Relaxed crystal structures

Ge4Se3S (Pm), relaxed in r2SCAN+D4:
{"group": "Pm", "cell": {"a": 10.894, "b": 3.744, "c": 4.568, "beta": 90.32}, "sites": [["Ge", "1a", 0.124, 0, 0.12], ["Ge", "1b", 0.3773, 0.5, 0.6251], ["Ge", "1b", 0.8819, 0.5, 0.8652], ["Ge", "1a", 0.636, 0, 0.3954], ["S", "1a", 0.8513, 0, 0.5236], ["Se", "1b", 0.6558, 0.5, 0.0206], ["Se", "1b", 0.1477, 0.5, 0.4933], ["Se", "1a", 0.3529, 0, 0.9975]]}

GeS (R-3m), relaxed in r2SCAN+D4:
{"group": "R-3m", "cell": {"a": 3.607, "c": 22.789}, "sites": [["Ge", "6c", 0, 0, 0.3771], ["S", "6c", 0, 0, 0.0976]]}

GaGeS2 (P-3m1), relaxed in r2SCAN+D4:
{"group": "P-3m1", "cell": {"a": 3.598, "c": 15.342}, "sites": [["Ge", "2d", "1/3", "2/3", 0.065], ["S", "2c", 0, 0, 0.1452], ["Ga", "2c", 0, 0, 0.4208], ["S", "2d", "1/3", "2/3", 0.6483]]}

GeS (P3m1), relaxed in r2SCAN+rVV10:
{"group": "P3m1", "cell": {"a": 3.521, "c": 8.419}, "sites": [["S", "1a", 0, 0, 0], ["Ge", "1b", "1/3", "2/3", 0.1547], ["Ge", "1c", "2/3", "1/3", 0.4748], ["S", "1b", "1/3", "2/3", 0.6303]]}

GeS (P21/m), relaxed in r2SCAN+D4:
{"group": "P2_1/m", "cell": {"a": 8.789, "b": 3.618, "c": 5.622, "beta": 106.27}, "sites": [["Ge", "2e", 0.3569, 0.25, 0.9808], ["S", "2e", 0.3188, 0.25, 0.5405], ["Ge", "2e", 0.1308, 0.75, 0.3948], ["S", "2e", 0.1729, 0.75, 0.9789]]}

CdGe3S4 (R-3m), relaxed in r2SCAN+rVV10:
{"group": "R-3m", "cell": {"a": 7.144, "c": 23.717}, "sites": [["Cd", "6c", 0, 0, 0.3797], ["Ge", "18h", 0.8204, 0.1796, 0.0508], ["S", "6c", 0, 0, 0.0927], ["S", "18h", 0.5063, 0.4937, 0.1058]]}

ZnGeS2 (P-3m1), relaxed in r2SCAN+rVV10:
{"group": "P-3m1", "cell": {"a": 3.751, "c": 13.603}, "sites": [["Ge", "2d", "1/3", "2/3", 0.0727], ["S", "2c", 0, 0, 0.1593], ["Zn", "2d", "1/3", "2/3", 0.4278], ["S", "2d", "1/3", "2/3", 0.6181]]}

GeS (Pnma), relaxed in r2SCAN+D4:
{"group": "Pnma", "cell": {"a": 25.208, "b": 3.609, "c": 5.628}, "sites": [["Ge", "4c", 0.2889, 0.25, 0.1155], ["Ge", "4c", 0.3761, 0.75, 0.4432], ["Ge", "4c", 0.452, 0.25, 0.9562], ["S", "4c", 0.2739, 0.25, 0.6841], ["S", "4c", 0.3903, 0.75, 0.877], ["S", "4c", 0.4392, 0.25, 0.3794]]}
